Relaxed point defects in Li3Ga3N4 (I-42m)

Each is one defect in a periodic cell, named by the atoms that it adds and removes. Nearby atoms may have rearranged, and its site needn't be the most stable one. Unless it was free, the lattice is the bulk crystal's, which may come from another functional.

One Ga vacancy (Ga29Li30N40, charge -2, atomic moments summing to 0.7 μB), loosely relaxed in r2SCAN:
99
Lattice="-9.1901 4.595 0 -4.595 -9.1901 0 4.595 0 9.4209" pbc="T T T"
Ga -6.89 -6.851 0.022
Li -13.755 -4.587 0.029
Li -9.182 -4.597 0.015
Li -4.629 -4.611 0.028
Li -2.319 -4.608 0.044
Ga -11.498 -2.321 0.05
Li -9.209 -2.28 0.018
Ga -6.909 -2.291 0.025
Li -4.599 -2.305 0.026
Ga -2.299 -2.297 0.025
Li -9.193 0.006 0.028
Li -6.897 0.001 0.015
Li -4.593 -0.007 0.01
Li -2.281 0.024 0.029
Li -9.186 2.3 0.022
Ga -6.876 2.291 0.009
Li -4.609 -6.911 0.331
N -5.868 -5.698 1.12
N -12.514 -3.509 1.125
N -10.349 -5.805 1.181
N -8.036 -3.381 1.192
N -3.408 -3.4 1.182
N -10.361 -1.164 1.188
N -5.789 -1.19 1.196
N -1.182 -1.186 1.185
N -7.994 1.199 1.196
N -3.43 1.167 1.17
Ga -6.88 -4.637 2.341
Ga -11.486 -4.552 2.352
Ga -2.298 -4.588 2.405
Ga -4.622 -2.357 2.385
Ga -9.205 -2.283 2.384
Ga 0.015 -2.258 2.388
Ga -6.896 -0.002 2.382
Ga -2.346 -0.033 2.371
Ga -4.581 2.288 2.352
Li -4.632 -6.838 2.605
N -8.076 -5.726 3.559
N -3.337 -5.616 3.595
N -10.291 -3.48 3.572
N -5.724 -3.529 3.559
N -1.066 -3.427 3.568
N -3.531 -1.171 3.561
N -8.084 -1.099 3.575
N 1.104 -1.047 3.564
N -1.216 0.979 3.55
N -5.708 1.107 3.56
Li -2.306 -9.173 4.736
Li -6.769 -6.92 4.72
Li -2.408 -6.866 4.73
Ga -4.567 -4.758 4.694
Ga -9.181 -4.597 4.729
Li -6.876 -4.607 4.719
Ga 0.005 -4.561 4.745
Li -4.626 -2.4 4.736
Li -6.914 -2.311 4.728
Li -2.301 -2.31 4.746
Li 0.012 -2.2 4.74
Li -2.314 -0.106 4.733
Li -6.896 0.006 4.744
Ga -4.607 -0.038 4.724
Li -6.879 2.316 4.728
Li -4.544 2.28 4.717
Li -2.273 -4.528 4.75
Li -9.253 -2.283 4.772
Ga -0.016 0.163 4.751
N -3.438 -8.093 5.939
N -5.744 -5.696 5.91
N -1.09 -5.681 5.936
N -8.093 -3.475 5.916
N -3.497 -3.493 5.916
N 1.13 -3.461 5.914
N -5.721 -1.122 5.906
N -1.1 -1.097 5.923
N -3.482 1.086 5.888
N -5.693 3.474 5.903
Ga -4.592 -6.878 6.966
Ga -6.886 -4.582 7.073
Ga -2.314 -4.594 7.082
Ga -4.589 -2.313 7.082
Ga -0.002 -2.279 7.091
Ga -6.896 -0.01 7.105
Ga -2.288 -0.001 7.084
Ga 2.312 0.003 7.101
Ga -4.587 2.286 7.077
Ga -0.001 -6.882 7.162
N -3.435 -5.785 8.225
N -1.185 1.178 8.248
N -1.178 -8.006 8.299
N -5.768 -3.402 8.257
N -1.196 -3.382 8.263
N -7.996 -1.181 8.298
N -3.418 -1.172 8.269
N 1.196 -1.187 8.28
N -5.775 1.185 8.275
N -3.402 3.391 8.256
Li -6.825 -4.625 9.411
Li -2.343 -4.565 9.413
Li 0.014 2.277 9.369

One interstitial N atom (Ga30Li30N41, charge +1, atomic moments summing to 1.5 μB), loosely relaxed in r2SCAN:
101
Lattice="-9.1901 4.595 0 -4.595 -9.1901 0 4.595 0 9.4209" pbc="T T T"
Li -4.662 -6.686 0.001
Li -2.339 -4.589 0.003
Li -4.624 -4.522 0.006
Li -4.571 -0.016 0.006
Li -2.255 0.007 0.013
Li -4.579 2.237 -0.001
Li -9.177 2.289 0.004
N -12.177 -3.652 1.096
N -10.43 -1.209 1.145
N -10.268 -5.88 1.163
N -5.9 -5.651 1.169
N -8.043 -3.359 1.156
N -3.421 -3.399 1.166
N -5.774 -1.184 1.169
N -1.163 -1.204 1.167
N -7.995 1.174 1.17
N -3.354 1.155 1.172
N -4.209 -7.939 1.349
Ga -2.334 -4.588 2.34
Ga -9.226 -2.274 2.342
Ga -9.186 2.273 2.347
Ga -11.256 -4.842 2.443
Ga -6.993 -4.481 2.359
Ga -4.597 -2.291 2.355
Ga -6.887 -0.011 2.352
Ga -2.269 -0.032 2.366
Ga -4.504 2.216 2.366
Ga -4.964 -6.611 2.529
N -3.54 -5.686 3.538
N -10.278 -3.521 3.541
N -5.724 -3.465 3.544
N -1.117 -3.5 3.521
N -8.09 -1.117 3.528
N -3.482 -1.116 3.54
N 1.132 -1.126 3.532
N -5.696 1.104 3.538
N -8.074 -5.704 3.55
N -1.193 1.142 3.616
Li -2.306 -9.16 4.741
Li -2.3 -6.896 4.668
Li -6.885 -4.608 4.692
Ga -4.606 -4.564 4.746
Li -2.308 -4.589 4.695
Li -9.174 -2.312 4.696
Li -6.89 -2.295 4.723
Li -4.598 -2.285 4.695
Li -2.289 -2.299 4.692
Li -0.001 -2.3 4.704
Ga -9.195 -0.005 4.703
Li -6.896 -0.008 4.702
Ga -4.593 -0.001 4.716
Li -2.314 -0.004 4.727
Ga 0.001 0.014 4.694
Li -6.892 2.289 4.739
Li -4.621 2.294 4.716
Li -4.558 -6.894 4.77
Ga -9.178 -4.609 4.754
Li -2.32 2.298 4.798
N -3.479 -8.076 5.882
N -5.698 -5.705 5.886
N -1.118 -5.717 5.859
N -8.068 -3.483 5.89
N -3.462 -3.472 5.868
N 1.109 -3.49 5.879
N -5.705 -1.112 5.886
N -1.1 -1.111 5.865
N -3.493 1.106 5.898
N -5.707 3.482 5.905
Ga -0.021 -6.902 7.048
Ga -6.883 -4.604 7.037
Ga -4.539 -2.277 7.038
Ga -4.592 -6.895 7.076
Ga -2.287 -4.599 7.051
Ga 0.002 -2.29 7.058
Ga -6.878 0.023 7.051
Ga -2.279 0.001 7.062
Ga 2.285 0.005 7.075
Ga -4.589 2.28 7.073
N -1.185 -7.977 8.24
N -3.409 -5.782 8.237
N -5.707 -3.427 8.192
N -1.187 -3.403 8.24
N -8.018 -1.191 8.243
N -3.395 -1.175 8.243
N -1.166 1.163 8.248
N -3.367 3.397 8.247
N 1.194 -1.184 8.25
N -5.781 1.18 8.257
Ga -6.798 -2.277 9.237
Li -6.641 -4.702 9.341
Li -9.184 -4.616 9.285
Ga -2.313 -6.881 9.411
Li -4.524 -4.61 9.416
Li -2.337 -4.567 9.404
Li -4.554 -2.29 9.41
Ga -2.283 -2.284 9.41
Li 0.007 -2.271 9.415
Ga 2.303 -2.296 9.42
Li -4.601 -0.001 9.415
Li -2.293 -0.014 9.417
Ga -2.282 2.253 9.418

One interstitial N atom (Ga30Li30N41, charge +3), loosely relaxed in r2SCAN:
101
Lattice="-9.1901 4.595 0 -4.595 -9.1901 0 4.595 0 9.4209" pbc="T T T"
Li -4.598 -6.907 0.027
Li -13.76 -4.603 0
Li -11.462 -4.578 0.017
Li -9.184 -4.6 0.048
Li -6.909 -4.614 0.038
Li -4.586 -4.629 0.006
Li -9.156 -2.317 0.037
Li -4.301 -2.211 0.018
Li -6.886 0.002 0.02
Li -9.561 2.158 0.044
Ga -6.949 2.309 0.05
Li -4.633 2.309 0.018
Ga -6.911 -6.928 0.063
Li -2.16 -4.233 0.054
Ga -11.471 -2.263 0.063
Ga -6.838 -2.306 0.062
N -10.406 -5.783 1.206
N -5.772 -5.784 1.195
N -12.605 -3.413 1.193
N -7.972 -3.411 1.213
N -1.984 -2.612 1.207
N -10.319 -1.18 1.189
N -5.748 -1.148 1.174
N -8.029 1.15 1.178
N -3.466 1.171 1.174
N -3.185 -3.112 1.412
N -1.493 -1.402 1.407
Ga -4.599 -6.903 2.365
Ga -11.48 -4.571 2.365
Ga -6.879 -4.609 2.385
Ga -9.125 -2.334 2.399
Ga -6.881 -0.02 2.385
Ga -4.632 2.32 2.374
Ga -2.118 -4.805 2.505
Ga -4.699 -2.135 2.469
Ga -2.486 0.111 2.452
Ga -9.014 2.139 2.486
N -5.681 -3.475 3.541
N 1.096 -1.106 3.548
N -1.14 1.105 3.521
N -8.095 -5.714 3.568
N -3.467 -5.714 3.556
N -10.306 -3.484 3.574
N -1.047 -3.533 3.625
N -8.05 -1.118 3.594
N -3.52 -1.08 3.623
N -5.702 1.09 3.565
Li -6.881 2.301 4.513
Li -6.884 -6.883 4.691
Li -4.632 -6.87 4.716
Li -2.302 -6.88 4.725
Ga -9.2 -4.604 4.727
Li -6.893 -4.596 4.737
Ga -4.574 -4.583 4.721
Li -6.877 -2.333 4.721
Li -2.297 -2.307 4.691
Li -6.864 -0.023 4.741
Li -2.307 -0.011 4.744
Ga -0.035 0.013 4.696
Li 2.267 0.014 4.727
Li -4.587 2.279 4.725
Li -2.275 -4.586 4.805
Li -9.199 -2.314 4.754
Li -4.551 -2.316 4.774
Li -0.007 -2.286 4.786
Ga -9.146 -0.026 4.806
Ga -4.603 -0.001 4.796
N -3.546 -7.999 5.842
N -5.722 -5.667 5.887
N -1.08 -5.722 5.946
N -8.102 -3.501 5.917
N -3.437 -3.517 5.92
N -5.664 -1.218 5.885
N -1.171 -1.099 5.854
N -3.409 1.112 5.859
N 1.165 -3.452 5.976
N -5.763 3.453 5.952
Ga 0.005 -6.922 7.109
Ga -4.669 -6.834 7.084
Ga -2.305 -4.662 7.122
Ga -6.862 -4.536 7.092
Ga -4.513 -2.366 7.113
Ga -0.302 -2.251 7.107
Ga 2.304 -2.306 7.105
Ga -6.797 -0.327 7.117
Ga -2.292 0.005 7.09
Ga 2.194 0.311 7.087
Ga -4.28 2.268 7.093
N 1.135 -1.143 8.045
N -5.7 1.118 7.993
N -1.201 -8.026 8.319
N -3.417 -5.811 8.286
N -5.765 -3.388 8.292
N -1.166 -3.437 8.328
N -8.001 -1.202 8.315
N -3.356 -1.214 8.268
N -1.228 1.214 8.261
N -3.403 3.442 8.301
Li 2.217 -0.282 9.42
Li -4.552 -0.043 9.366
Li -0.029 0.037 9.355

One interstitial N atom (Ga30Li30N41, charge -1), loosely relaxed in r2SCAN:
101
Lattice="-9.1901 4.595 0 -4.595 -9.1901 0 4.595 0 9.4209" pbc="T T T"
Ga -6.893 -6.895 0.008
Li -9.123 -4.606 0.019
Li -13.656 -4.493 0
Li -4.623 -4.489 0.027
Ga -11.576 -2.379 0.022
Ga -2.286 -2.31 0.009
Li -9.209 0.012 0.026
Li -4.554 -0.021 0.005
Li -2.172 0.001 0
Ga -6.875 2.268 0.012
Li -9.168 2.371 -0.001
N -3.979 -7.552 1.085
N -12.133 -3.946 1.082
N -10.228 -5.931 1.177
N -5.931 -5.635 1.179
N -8.064 -3.357 1.167
N -3.422 -3.4 1.171
N -10.442 -1.208 1.179
N -5.787 -1.186 1.17
N -1.157 -1.204 1.178
N -3.342 1.129 1.168
N -7.998 1.18 1.175
Ga -4.824 -6.695 2.428
Ga -11.297 -4.823 2.42
Ga -2.34 -4.611 2.353
Ga -6.993 -4.513 2.36
Ga -9.264 -2.295 2.351
Ga -4.601 -2.298 2.359
Ga -6.9 -0.01 2.354
Ga -2.238 -0.023 2.359
Ga -4.498 2.205 2.357
Ga -9.173 2.294 2.361
N -5.731 -3.46 3.549
N -1.121 -3.491 3.527
N -8.095 -1.116 3.532
N -3.477 -1.122 3.533
N -5.695 1.091 3.538
N -8.077 -5.718 3.561
N -3.529 -5.661 3.582
N -10.272 -3.521 3.585
N 1.13 -1.173 3.596
N -1.168 1.121 3.602
Li -2.307 -9.173 4.73
Li -4.584 -6.895 4.729
Li -2.307 -6.893 4.684
Li -6.887 -4.617 4.698
Li -2.309 -4.578 4.706
Ga -0.01 -4.597 4.702
Li -9.18 -2.312 4.701
Li -6.895 -2.297 4.719
Li -4.598 -2.289 4.706
Li -2.293 -2.299 4.7
Li -0.005 -2.307 4.718
Li -6.898 -0.009 4.708
Ga -4.591 -0.011 4.705
Li -2.308 -0.007 4.719
Ga 0 -0.001 4.693
Li -4.627 2.29 4.711
Ga -9.182 -4.612 4.757
Ga -4.607 -4.568 4.751
Li -6.896 2.281 4.753
Li -2.311 2.287 4.767
N -3.493 -8.08 5.873
N -5.707 -5.708 5.882
N -1.124 -5.706 5.859
N -8.066 -3.487 5.877
N -3.473 -3.459 5.883
N 1.105 -3.487 5.878
N -5.706 -1.106 5.867
N -1.11 -1.119 5.878
N -3.491 1.094 5.88
N -5.709 3.468 5.9
Ga -9.183 -2.301 7.043
Ga -4.6 -6.896 7.063
Ga -6.892 -4.584 7.052
Ga -2.3 -4.599 7.057
Ga -4.596 -2.286 7.059
Ga 0.003 -2.296 7.064
Ga -6.89 0.002 7.058
Ga -2.294 -0.007 7.063
Ga 2.288 0.013 7.067
Ga -4.578 2.275 7.072
N -1.211 -7.973 8.19
N -3.418 -5.786 8.237
N -5.754 -3.394 8.187
N -1.205 -3.392 8.25
N -7.999 -1.159 8.183
N -1.167 1.152 8.245
N -3.364 3.365 8.202
N -3.422 -1.166 8.252
N 1.198 -1.193 8.253
N -5.776 1.178 8.258
Li -0.12 -6.527 9.317
Li -6.559 -4.73 9.312
Li -2.351 -4.571 9.41
Li -4.666 -2.28 9.41
Ga -2.328 -2.282 9.418
Li -0.009 -2.259 9.419
Li -6.921 -0.05 9.41
Li -2.295 -0.003 9.415
Li 0.027 2.22 9.414

One interstitial N atom (Ga30Li30N41, charge -3), loosely relaxed in r2SCAN:
101
Lattice="-9.1901 4.595 0 -4.595 -9.1901 0 4.595 0 9.4209" pbc="T T T"
Ga -11.501 -2.206 -0.001
Li -0.069 -0.052 0.001
Li -7.069 0.009 0.009
Ga -6.875 2.342 0.016
Ga -2.27 -2.48 0.113
N -3.448 -7.994 1.145
N -5.79 -5.83 1.138
N -7.927 -3.488 1.138
N -5.813 -1.151 1.134
N -10.301 1.07 1.144
N -10.367 -5.677 1.157
N -3.748 -3.367 1.177
N -10.29 -1.492 1.234
N -1.32 -0.914 1.203
N -3.521 1.257 1.158
N -7.742 1.239 1.267
Li -9.158 -0.026 2.037
Ga -2.393 -4.46 2.142
Ga -4.61 -6.912 2.333
Ga -11.563 -4.583 2.34
Ga -6.833 -4.63 2.332
Ga -9.159 -2.518 2.346
Ga -4.693 -2.253 2.349
Ga -0.307 -2.228 2.301
Ga -4.636 2.382 2.348
Ga -6.718 0.07 2.358
Ga -2.395 0.118 2.353
N -8.077 -5.685 3.535
N -3.523 -5.7 3.489
N -8.103 -1.083 3.503
N 1.068 -1.075 3.529
N -10.321 -3.523 3.56
N -5.771 -3.47 3.561
N -3.544 -1.074 3.556
N -5.667 1.157 3.597
N -1.156 1.172 3.564
N -1.149 -3.447 3.754
Li -2.324 -4.626 4.603
Li -6.897 -6.87 4.719
Li -4.624 -6.868 4.689
Li -2.323 -6.89 4.659
Ga -9.205 -4.588 4.714
Li -6.918 -4.567 4.703
Ga -4.615 -4.586 4.666
Li -9.237 -2.269 4.686
Li -6.933 -2.273 4.701
Li -4.63 -2.287 4.691
Li 0.017 -2.276 4.681
Li -6.922 0.022 4.73
Li -2.316 0.003 4.694
Ga -0.03 0.027 4.689
Li 2.275 0.009 4.705
Li -6.902 2.313 4.707
Li -4.575 2.307 4.702
Ga -0.035 -4.57 4.785
Li -2.319 -2.293 4.776
Ga -4.604 0.014 4.782
N -5.719 3.518 5.847
N -3.499 -8.055 5.857
N -5.722 -5.69 5.865
N -1.15 -5.742 5.879
N -8.095 -3.477 5.867
N -3.529 -3.488 5.863
N 1.102 -3.474 5.889
N -5.742 -1.127 5.871
N -1.13 -1.07 5.882
N -3.453 1.142 5.869
Ga -4.605 -6.886 7.039
Ga -2.325 -4.584 7.018
Ga -4.638 -2.303 7.044
Ga -0.002 -2.277 7.046
Ga -4.609 2.347 7.034
Ga -0.038 -6.919 7.052
Ga -6.899 -4.588 7.061
Ga -6.937 0.023 7.121
Ga -2.302 0.028 7.062
Ga 2.257 -0.031 7.061
N -5.815 1.27 7.98
N -1.231 -8.026 8.222
N -3.418 -5.778 8.221
N -5.804 -3.405 8.218
N -1.212 -3.402 8.19
N -8.049 -1.224 8.204
N -3.447 -1.194 8.225
N 1.148 -1.189 8.221
N -1.197 1.226 8.219
N -3.415 3.421 8.247
Li -5.076 -0.128 9.217
Ga -2.328 -6.924 9.399
Li -0.02 -6.939 9.396
Li -4.618 -6.848 9.4
Li -4.583 -4.594 9.378
Li -2.226 -4.615 9.383
Li 0.074 -4.592 9.356
Li -6.93 -4.525 9.408
Li -4.584 -2.395 9.415
Ga -2.293 -2.295 9.391
Li 0 -2.237 9.395
Li 2.18 -0.072 9.408
Li -0.075 0.032 9.384
Li -4.567 1.918 9.417

One interstitial N atom (Ga30Li30N41, charge +2, atomic moments summing to 0.7 μB), loosely relaxed in r2SCAN:
101
Lattice="-9.1901 4.595 0 -4.595 -9.1901 0 4.595 0 9.4209" pbc="T T T"
Li -4.598 -6.91 0.031
Li -11.47 -4.569 0.023
Li -6.906 -4.623 0.04
Li -4.564 -4.608 0.044
Li -2.167 -4.173 0.019
Li -9.154 -2.302 0.04
Li -4.228 -2.249 0.028
Li -2.344 -0.362 0.012
Li -6.89 0.003 0.027
Li 0 -0.033 0.046
Li -9.615 2.165 0.013
Li -4.637 2.298 0.026
Ga -6.911 -6.949 0.076
Li -9.186 -4.598 0.056
Ga -6.823 -2.308 0.071
Ga -11.47 -2.243 0.078
Ga -6.965 2.31 0.063
N -1.992 -2.602 1.075
N -10.403 -5.786 1.211
N -5.776 -5.789 1.202
N -12.602 -3.409 1.2
N -7.977 -3.404 1.217
N -10.337 -1.159 1.204
N -5.739 -1.156 1.186
N -8.039 1.165 1.195
N -3.456 1.151 1.187
N -3.22 -3.19 1.449
N -1.412 -1.365 1.442
Ga -4.593 -6.898 2.381
Ga -11.481 -4.574 2.375
Ga -6.884 -4.604 2.389
Ga -9.151 -2.303 2.396
Ga -6.888 -0.01 2.383
Ga -2.433 0.056 2.443
Ga -9.113 2.213 2.448
Ga -4.622 2.299 2.376
Ga -2.198 -4.69 2.463
Ga -4.65 -2.182 2.455
N -1.132 1.112 3.535
N -8.096 -5.717 3.568
N -3.475 -5.716 3.566
N -10.304 -3.48 3.575
N -5.692 -3.484 3.55
N -1.059 -3.517 3.634
N -8.051 -1.116 3.593
N -3.517 -1.086 3.631
N 1.104 -1.092 3.558
N -5.703 1.09 3.569
Li -6.886 2.303 4.497
Li -2.324 -9.169 4.735
Li -6.882 -6.886 4.687
Li -4.629 -6.871 4.726
Li -2.303 -6.874 4.714
Ga -9.201 -4.603 4.721
Li -6.893 -4.599 4.743
Ga -4.58 -4.59 4.724
Li -6.877 -2.334 4.708
Li -2.297 -2.307 4.695
Li -6.866 -0.021 4.738
Li -2.302 -0.008 4.741
Ga -0.027 0.018 4.703
Li -4.591 2.276 4.724
Li -2.278 -4.593 4.788
Li -9.194 -2.309 4.753
Li -4.556 -2.323 4.768
Li 0.002 -2.282 4.771
Ga -9.156 -0.017 4.78
Ga -4.596 -0.008 4.784
N -3.541 -7.993 5.856
N -5.728 -5.669 5.9
N -1.079 -5.721 5.94
N -8.102 -3.5 5.915
N -3.441 -3.522 5.924
N -5.663 -1.227 5.876
N -1.168 -1.097 5.859
N -3.401 1.11 5.853
N -5.756 3.457 5.947
N 1.161 -3.456 5.97
Ga 0.003 -6.92 7.108
Ga -4.67 -6.834 7.094
Ga -2.306 -4.668 7.119
Ga -6.864 -4.53 7.098
Ga -4.513 -2.365 7.114
Ga -0.302 -2.259 7.106
Ga -6.796 -0.338 7.106
Ga -2.291 0.003 7.092
Ga 2.199 0.309 7.096
Ga -6.876 2.283 7.086
Ga -4.273 2.266 7.084
N -5.68 1.099 7.935
N 1.141 -1.152 8.031
N -1.192 -8.026 8.319
N -3.416 -5.818 8.295
N -5.767 -3.381 8.3
N -1.171 -3.448 8.322
N -8.006 -1.201 8.309
N -3.355 -1.213 8.274
N -1.23 1.213 8.27
N -3.404 3.447 8.299
Li -4.563 -0.028 9.388
Li -0.018 0.019 9.363

One interstitial N atom (Ga30Li30N41, charge -2, atomic moments summing to 0.7 μB), loosely relaxed in r2SCAN:
101
Lattice="-9.1901 4.595 0 -4.595 -9.1901 0 4.595 0 9.4209" pbc="T T T"
Ga -2.332 -2.518 0.015
Li -7.036 0.014 0.006
Li -9.261 2.122 0.024
Ga -6.901 2.332 0.005
N -3.432 -7.984 1.148
N -5.796 -5.824 1.138
N -7.954 -3.47 1.143
N -5.834 -1.143 1.138
N -10.376 -5.715 1.156
N -1.197 -3.5 1.178
N -3.766 -3.361 1.164
N -10.296 -1.392 1.219
N -1.272 -1.018 1.183
N -7.834 1.228 1.248
N -3.486 1.22 1.156
Ga -2.475 -4.501 2.144
Li -9.247 0.01 2.191
Ga -4.62 -6.916 2.326
Ga -11.532 -4.575 2.334
Ga -6.85 -4.628 2.33
Ga -9.167 -2.474 2.341
Ga -4.707 -2.249 2.346
Ga -0.172 -2.235 2.334
Ga -2.372 0.052 2.343
Ga -4.62 2.352 2.343
Ga -6.761 0.066 2.356
N -8.081 -5.693 3.528
N -3.525 -5.693 3.483
N -10.314 -3.51 3.548
N -8.103 -1.081 3.506
N -3.535 -1.091 3.545
N 1.084 -1.075 3.529
N -1.147 1.142 3.543
N -5.77 -3.473 3.555
N -5.682 1.148 3.577
N -1.097 -3.457 3.737
Li -2.309 -4.613 4.607
Li -2.315 -9.176 4.7
Li -6.898 -6.88 4.702
Li -4.623 -6.872 4.684
Li -2.323 -6.886 4.661
Ga -9.203 -4.59 4.705
Li -6.92 -4.574 4.701
Ga -4.618 -4.583 4.676
Li -9.237 -2.273 4.688
Li -6.929 -2.276 4.705
Li -4.621 -2.292 4.69
Li 0.03 -2.275 4.711
Li -6.914 0.023 4.733
Li -2.313 0 4.693
Ga -0.025 0.023 4.697
Li -6.895 2.313 4.713
Li -4.582 2.302 4.694
Ga -0.021 -4.574 4.824
Li -2.304 -2.298 4.754
Ga -4.603 0.012 4.76
N -5.715 3.514 5.843
N -3.499 -8.061 5.861
N -5.722 -5.695 5.863
N -1.151 -5.744 5.884
N -8.097 -3.479 5.863
N -3.519 -3.489 5.86
N 1.116 -3.475 5.905
N -5.73 -1.122 5.867
N -1.124 -1.077 5.884
N -3.457 1.135 5.86
Ga -4.61 -6.887 7.044
Ga -2.332 -4.593 7.025
Ga -4.632 -2.303 7.042
Ga -4.599 2.341 7.031
Ga -0.033 -6.923 7.055
Ga -6.899 -4.582 7.059
Ga -0.011 -2.29 7.055
Ga -6.916 0.009 7.129
Ga -2.303 0.024 7.06
Ga 2.267 -0.034 7.06
N -5.787 1.254 8.001
N -1.224 -8.033 8.229
N -3.424 -5.784 8.227
N -5.802 -3.397 8.223
N -1.228 -3.4 8.195
N -8.051 -1.216 8.203
N -3.446 -1.188 8.217
N 1.152 -1.206 8.23
N -1.203 1.214 8.229
N -3.417 3.428 8.242
Li -4.895 -0.065 9.208
Li 0.046 -4.591 9.341
Li -4.621 -6.871 9.404
Ga -2.325 -6.927 9.396
Li -0.015 -6.921 9.397
Li -4.592 -4.601 9.384
Li -2.251 -4.612 9.39
Li -6.92 -4.52 9.406
Li -4.6 -2.376 9.408
Ga -2.315 -2.292 9.389
Ga -6.899 -2.181 9.411
Li -0.044 -2.23 9.401
Li 2.216 -0.093 9.407
Li -0.06 0.023 9.389
Li 4.549 -0.03 9.41

One interstitial Ga atom (Ga31Li30N40, charge +3), relaxed in r2SCAN:
101
Lattice="-9.1901 4.595 0 -4.595 -9.1901 0 4.595 0 9.4209" pbc="T T T"
Li -9.191 -6.874 0.015
Li -11.475 -4.619 0.006
Li -6.91 0.023 0.002
Li -2.301 -0.001 0.007
Li -9.19 2.276 0.008
N -8.039 -3.396 1.148
N -10.342 -1.201 1.144
N -10.354 -5.801 1.173
N -5.766 -5.773 1.223
N -12.564 -3.468 1.153
N -3.418 -3.42 1.223
N -1.216 -1.207 1.174
N -5.815 -1.128 1.151
N -8.023 1.207 1.173
N -3.376 1.208 1.176
Ga -4.595 -4.595 2.19
Ga -1.962 -4.559 2.341
Ga -4.556 -7.219 2.371
Ga -11.42 -4.646 2.368
Ga -7.227 -4.626 2.353
Ga -9.192 -2.298 2.365
Ga -4.628 -1.967 2.368
Ga -6.959 0.049 2.365
Ga -2.293 0.002 2.352
Ga -4.636 2.232 2.359
Ga -9.147 2.362 2.356
N -3.539 -5.649 3.46
N -10.296 -3.481 3.537
N -5.652 -3.545 3.46
N -8.086 -1.117 3.537
N -5.721 1.088 3.549
N -8.141 -5.745 3.573
N -1.048 -3.451 3.568
N -3.467 -1.067 3.568
N 1.127 -1.092 3.551
N -1.122 1.067 3.57
Li -2.308 -9.173 4.714
Li -4.661 -6.898 4.719
Li -2.304 -6.882 4.7
Li -6.905 -4.657 4.71
Li -2.291 -4.543 4.694
Li -9.193 -2.299 4.703
Li -6.884 -2.315 4.693
Li -4.536 -2.295 4.712
Li -2.262 -2.277 4.718
Li 0.039 -2.305 4.715
Li -6.885 -0.023 4.704
Li -2.298 -0.001 4.731
Li -6.893 2.295 4.732
Li -4.646 2.304 4.725
Li -2.332 2.274 4.724
Ga -9.22 -4.591 4.759
Ga -9.164 -0.008 4.762
Ga -4.601 0.023 4.763
Ga 0.011 -0.022 4.764
Ga -4.598 -4.598 4.921
N -3.484 -8.055 5.883
N -5.736 -5.734 5.912
N -1.125 -5.708 5.877
N -8.063 -3.488 5.866
N -3.454 -3.458 5.901
N 1.126 -3.487 5.904
N -5.7 -1.139 5.869
N -1.112 -1.117 5.894
N -3.486 1.122 5.9
N -5.725 3.487 5.906
Ga -9.182 -2.316 7.047
Ga -6.872 -0.013 7.049
Ga -4.596 -6.918 7.088
Ga -6.922 -4.591 7.085
Ga -2.283 -4.598 7.065
Ga -4.6 -2.277 7.08
Ga 0 -2.285 7.061
Ga -2.295 0.007 7.077
Ga 2.294 0.006 7.069
Ga -4.591 2.306 7.076
N -5.776 -3.418 8.245
N -1.202 -3.386 8.243
N -7.982 -1.219 8.228
N -1.168 -8.004 8.254
N -3.4 -5.766 8.251
N -3.412 -1.178 8.253
N 1.17 -1.182 8.26
N -5.785 1.164 8.254
N -1.183 1.187 8.257
N -3.415 3.406 8.255
Li 0.005 -4.6 9.052
Ga -2.306 -6.904 9.362
Li 0.017 -6.92 9.413
Li -4.607 -4.599 9.38
Li -2.31 -4.57 9.414
Ga -6.884 -2.32 9.397
Li -4.597 -2.301 9.413
Ga -2.307 -2.279 9.401
Li -0.018 -2.274 9.418
Ga 2.311 -2.287 9.356
Li -6.888 -0.026 9.401
Li -4.58 0.001 9.387
Li -0.001 0.03 9.392
Ga -2.297 2.299 9.412
Li -4.593 4.562 9.392
